Relaxed structures from a DFT study of the gas-phase reaction CH3CH2SH + SiH(NH2)3 → H2 + Si(NH2)3(SCH2CH3); second reactant: a molecular model of a hydride on nitride, surface modeled: silicon nitride

They can include metastable forms and fragments. Learned potentials proposed many of the starting structures.

A free molecule (2 C, 11 H, 3 N, 1 S and 1 Si atoms, singlet), relaxed in ωB97X-D3(BJ):
18
pbc="F F F"
C -0.054 -1.143 -2.103
H 0.271 -1.138 -3.157
H -0.613 -0.213 -1.919
H -0.741 -1.991 -1.954
C 1.147 -1.245 -1.173
H 1.809 -0.377 -1.297
H 1.74 -2.143 -1.404
S 0.71 -1.42 0.584
Si -0.196 0.451 1.062
N 0.689 1.638 0.19
H 1.697 1.6 0.181
H 0.359 2.591 0.191
N -0.203 0.359 2.771
H 0.561 -0.053 3.28
H -0.735 1.011 3.325
N -1.824 0.791 0.647
H -2.057 1.026 -0.305
H -2.559 0.255 1.082
